Relaxed structures: Fm-3m Pd(111) on P-3m1 PdTe2(0001)

9 cells of Pd(111) on 4 of PdTe2(0001), with [01-1] along [11-20]; the film is strained by −1.9% and −1.9% in the plane and +2.1% along its normal. The learned potential PET-MAD placed the film on the substrate, for up to three pairs of terminations. DFT then relaxed up to 6 Å on each side of the interface, with the rest of the substrate held and the rest of the film rigid, and the same atoms of each slab alone.

The interface (Pd66Te24), relaxed in r2SCAN+rVV10:
90
Lattice="8.1114 0 0 -4.0557 7.0247 0 0 0 40.32" pbc="T T F"
Te 2.026 1.171 6.821
Te 6.081 1.171 6.821
Te -0.002 4.683 6.821
Te 4.054 4.683 6.821
Pd 2.026 3.511 8.19
Pd 6.082 3.511 8.19
Pd -0.002 7.024 8.19
Pd 4.054 7.024 8.19
Te -0.003 2.341 9.533
Te 4.053 2.341 9.533
Te -2.031 5.853 9.533
Te 2.025 5.853 9.533
Te 2.028 1.171 11.995
Te 6.083 1.171 11.995
Te 0 4.683 11.995
Te 4.056 4.683 11.995
Pd 0 0 13.362
Pd 4.056 0 13.362
Pd -2.028 3.512 13.362
Pd 2.028 3.512 13.362
Te 0 2.342 14.729
Te 4.056 2.342 14.729
Te -2.028 5.854 14.729
Te 2.028 5.854 14.729
Te 6.102 1.162 17.049
Te 2.051 1.151 17.108
Te 0.005 4.681 17.124
Te 4.087 4.676 17.108
Pd -4.039 7.017 18.449
Pd -2.015 3.508 18.468
Pd 2.04 3.507 18.474
Pd 0.011 7.019 18.466
Te -0.033 2.301 19.842
Te 2.048 5.907 19.84
Te 4.114 2.31 19.851
Te -2.028 5.857 19.977
Pd 4.716 0.394 21.783
Pd 7.448 0.395 21.831
Pd 6.083 2.762 21.777
Pd 2.03 0.404 22.1
Pd -0.665 5.08 22.087
Pd 4.73 5.083 22.104
Pd 0.696 2.754 22.201
Pd 3.365 2.753 22.211
Pd 2.029 5.064 22.202
Pd 6.071 1.19 24.219
Pd 0.652 1.169 24.385
Pd 3.382 1.171 24.397
Pd -0.709 3.524 24.379
Pd 2.016 3.53 24.448
Pd 4.743 3.527 24.398
Pd -2.031 5.867 24.411
Pd 0.659 5.894 24.381
Pd 3.379 5.892 24.387
Pd -0.677 1.955 26.644
Pd 2.034 6.651 26.645
Pd 2.033 1.956 26.681
Pd 4.75 1.952 26.651
Pd -2.02 4.298 26.68
Pd 0.676 4.304 26.678
Pd 3.389 4.303 26.682
Pd -3.372 6.642 26.675
Pd -0.667 6.643 26.68
Pd 1.992 0.423 28.951
Pd 4.696 0.423 28.951
Pd 7.4 0.423 28.951
Pd 0.641 2.764 28.951
Pd 3.344 2.764 28.951
Pd 6.048 2.764 28.951
Pd -0.711 5.106 28.951
Pd 1.992 5.106 28.951
Pd 4.696 5.106 28.951
Pd 0.644 1.202 31.223
Pd 3.348 1.202 31.223
Pd 6.052 1.202 31.223
Pd -0.708 3.544 31.223
Pd 1.996 3.544 31.223
Pd 4.7 3.544 31.223
Pd -2.06 5.885 31.223
Pd 0.644 5.885 31.223
Pd 3.348 5.885 31.223
Pd -0.709 1.985 33.523
Pd 1.995 1.985 33.523
Pd 4.698 1.985 33.523
Pd -2.061 4.327 33.523
Pd 0.643 4.327 33.523
Pd 3.346 4.327 33.523
Pd -3.413 6.669 33.523
Pd -0.709 6.669 33.523
Pd 1.995 6.669 33.523

The strained slab of Fm-3m Pd(111) alone (Pd54), relaxed in r2SCAN+rVV10:
54
Lattice="8.1114 0 0 -4.0557 7.0247 0 0 0 25.6" pbc="T T F"
Pd 2.029 0.407 7.095
Pd 4.732 0.407 7.095
Pd 7.437 0.407 7.095
Pd 0.677 2.749 7.095
Pd 3.381 2.748 7.095
Pd 6.084 2.748 7.095
Pd -0.676 5.09 7.095
Pd 2.029 5.09 7.095
Pd 4.733 5.09 7.096
Pd 0.673 1.187 9.396
Pd 3.375 1.187 9.395
Pd 6.08 1.186 9.394
Pd -0.679 3.529 9.396
Pd 2.024 3.528 9.398
Pd 4.727 3.528 9.396
Pd -2.031 5.869 9.397
Pd 0.672 5.869 9.395
Pd 3.376 5.869 9.395
Pd -0.682 1.968 11.663
Pd 2.022 1.968 11.666
Pd 4.726 1.968 11.664
Pd -2.034 4.31 11.665
Pd 0.67 4.31 11.666
Pd 3.374 4.31 11.666
Pd -3.386 6.651 11.665
Pd -0.681 6.652 11.665
Pd 2.022 6.652 11.664
Pd 2.024 0.409 13.933
Pd 4.727 0.409 13.933
Pd 7.431 0.409 13.933
Pd 0.672 2.751 13.933
Pd 3.375 2.751 13.933
Pd 6.079 2.751 13.933
Pd -0.68 5.092 13.933
Pd 2.023 5.092 13.933
Pd 4.727 5.092 13.933
Pd 0.675 1.188 16.205
Pd 3.379 1.188 16.205
Pd 6.083 1.188 16.205
Pd -0.677 3.53 16.205
Pd 2.027 3.53 16.205
Pd 4.731 3.53 16.205
Pd -2.029 5.872 16.205
Pd 0.675 5.872 16.205
Pd 3.379 5.872 16.205
Pd -0.678 1.972 18.505
Pd 2.026 1.972 18.505
Pd 4.73 1.972 18.505
Pd -2.03 4.313 18.505
Pd 0.674 4.313 18.505
Pd 3.378 4.313 18.505
Pd -3.382 6.655 18.505
Pd -0.678 6.655 18.505
Pd 2.026 6.655 18.505
